Relaxed surfaces of MnTiO3 (R-3)

Miller indices refer to the conventional cell with roughly a = 5.2 Å, c = 14.3 Å. A slab's termination, or an adsorbate's site, needn't be the most stable one. Unless it was free, the lattice is the bulk crystal's, which may come from another functional.

A (0001) slab with OH added as an adsorbate (1 H, 4 Mn, 13 O and 4 Ti atoms, net moment 1 μB), relaxed in r2SCAN+U with the first 6 atoms held:
22
Lattice="5.1435 0 0 -2.5717 4.4544 0 0 0 23.4887" pbc="T T F"
Mn 5.14 0.002 6.611
O 1.914 0.041 7.009
O 4.151 1.644 7.011
O 1.645 2.778 7.011
Ti -0.002 2.973 7.872
Ti 2.57 1.486 8.289
O 0.896 1.662 9.196
O -1.586 2.849 9.196
O 0.685 4.404 9.198
Mn 0 0.002 10.13
Mn 0.002 2.972 10.861
O 1.572 0.157 11.758
O 4.235 1.279 11.756
O 1.911 3.025 11.778
Ti 2.58 1.475 12.657
Ti 2.567 4.451 13.106
O 3.444 0.122 13.911
O 0.921 1.41 13.921
O 3.422 2.955 13.893
Mn 0.037 2.967 14.673
O 0.895 2.98 16.242
H 1.514 2.256 16.388

A (0001) slab with O added as an adsorbate (4 Mn, 13 O and 4 Ti atoms), relaxed in r2SCAN+U with the first 6 atoms held:
21
Lattice="5.1435 0 0 -2.5717 4.4544 0 0 0 23.4887" pbc="T T F"
Mn 5.14 0.002 6.611
O 1.914 0.041 7.009
O 4.151 1.644 7.011
O 1.645 2.778 7.011
Ti -0.002 2.973 7.872
Ti 2.57 1.486 8.289
O 0.899 1.655 9.196
O -1.588 2.854 9.195
O 0.681 4.405 9.205
Mn -2.567 4.454 10.165
Mn -0.004 2.995 10.843
O 4.268 1.294 11.72
O 1.87 3.026 11.772
O 1.533 0.094 11.861
Ti 2.644 1.484 12.56
Ti 2.551 4.389 13.204
O 3.429 0.164 13.875
O 3.175 2.745 13.909
O 0.86 1.575 13.96
Mn -0.237 3.226 14.667
O 0.833 0.492 14.936

A (0001) slab with O added as an adsorbate (4 Mn, 13 O and 4 Ti atoms, net moment 2 μB), relaxed in r2SCAN+U with the first 6 atoms held:
21
Lattice="5.1435 0 0 -2.5717 4.4544 0 0 0 23.4887" pbc="T T F"
Mn 5.14 0.002 6.611
O 1.914 0.041 7.009
O 4.151 1.644 7.011
O 1.645 2.778 7.011
Ti -0.002 2.973 7.872
Ti 2.57 1.486 8.289
O 0.897 1.663 9.198
O -1.584 2.848 9.195
O 0.684 4.404 9.198
Mn -0.001 0.001 10.126
Mn -0.001 2.971 10.864
O 1.564 0.157 11.761
O 4.221 1.28 11.753
O 1.922 3.029 11.767
Ti 2.568 1.468 12.657
Ti 2.54 4.445 13.102
O 3.43 0.081 13.885
O 0.874 1.472 13.887
O 3.387 2.948 13.906
Mn -0.029 2.935 14.679
O 0.193 3.291 16.21

A (0001) slab with O2H added as an adsorbate (1 H, 4 Mn, 14 O and 4 Ti atoms, net moment 1 μB), relaxed in r2SCAN+U with the first 6 atoms held:
23
Lattice="5.1435 0 0 -2.5717 4.4544 0 0 0 23.4887" pbc="T T F"
Mn 5.14 0.002 6.611
O 1.914 0.041 7.009
O 4.151 1.644 7.011
O 1.645 2.778 7.011
Ti -0.002 2.973 7.872
Ti 2.57 1.486 8.289
O 0.896 1.659 9.194
O -1.586 2.85 9.195
O 0.686 4.405 9.202
Mn 0.002 0.001 10.14
Mn -0.002 2.974 10.849
O 1.558 0.129 11.787
O 4.252 1.303 11.782
O 1.888 2.997 11.776
Ti 2.599 1.461 12.679
Ti 2.559 4.4 13.105
O 3.476 0.128 13.912
O 3.229 2.889 13.954
O 0.993 1.272 14.072
Mn -0.023 2.936 14.612
H 1.579 0.909 15.384
O 1.829 0.747 16.397
O -0.319 3.961 16.53

A (0001) slab with O2H added as an adsorbate (1 H, 4 Mn, 14 O and 4 Ti atoms, net moment 1 μB), relaxed in r2SCAN+U with the first 6 atoms held:
23
Lattice="5.1435 0 0 -2.5717 4.4544 0 0 0 23.4887" pbc="T T F"
Mn 5.14 0.002 6.611
O 1.914 0.041 7.009
O 4.151 1.644 7.011
O 1.645 2.778 7.011
Ti -0.002 2.973 7.872
Ti 2.57 1.486 8.289
O 0.895 1.659 9.194
O -1.586 2.85 9.195
O 0.685 4.405 9.202
Mn 0.001 0.001 10.139
Mn -0.004 2.973 10.852
O 1.553 0.131 11.785
O 4.247 1.298 11.781
O 1.887 2.998 11.776
Ti 2.594 1.456 12.677
Ti 2.556 4.396 13.103
O 3.463 0.111 13.902
O 3.243 2.887 13.943
O 0.983 1.281 14.073
Mn -0.031 2.933 14.655
H 1.654 0.906 15.392
O 1.987 0.727 16.371
O -0.278 3.898 16.46

A (0001) slab with O2H added as an adsorbate (1 H, 4 Mn, 14 O and 4 Ti atoms, net moment 1 μB), relaxed in r2SCAN+U with the first 6 atoms held:
23
Lattice="5.1435 0 0 -2.5717 4.4544 0 0 0 23.4887" pbc="T T F"
Mn 5.14 0.002 6.611
O 1.914 0.041 7.009
O 4.151 1.644 7.011
O 1.645 2.778 7.011
Ti -0.002 2.973 7.872
Ti 2.57 1.486 8.289
O 0.897 1.663 9.198
O -1.584 2.85 9.194
O 0.684 4.404 9.198
Mn 0 0.001 10.126
Mn 0.002 2.974 10.864
O 1.577 0.155 11.773
O 4.22 1.29 11.751
O 1.92 3.037 11.771
Ti 2.569 1.478 12.672
Ti 5.114 0.01 13.091
O 3.463 0.132 13.927
O 0.873 1.478 13.887
O 3.343 2.952 13.93
Mn -0.069 2.935 14.709
O -0.525 3.723 16.326
H 1.349 4.047 16.513
O 0.802 3.243 16.587

A (0001) slab (4 Mn, 12 O and 4 Ti atoms), relaxed in r2SCAN+U with the first 6 atoms held:
20
Lattice="5.1435 0 0 -2.5717 4.4544 0 0 0 23.4887" pbc="T T F"
Mn 5.14 0.002 6.611
O 1.914 0.041 7.009
O 4.151 1.644 7.011
O 1.645 2.778 7.011
Ti -0.002 2.973 7.872
Ti 2.57 1.486 8.289
O 0.895 1.657 9.196
O -1.589 2.852 9.195
O 0.689 4.406 9.199
Mn -0.001 0.002 10.153
Mn -0.001 2.97 10.836
O 1.587 0.119 11.793
O 4.247 1.316 11.794
O 1.882 3.02 11.789
Ti 2.572 1.485 12.699
Ti 2.571 4.452 13.117
O 3.497 0.193 13.977
O 0.99 1.327 13.976
O 3.226 2.93 13.981
Mn 0 2.968 14.377
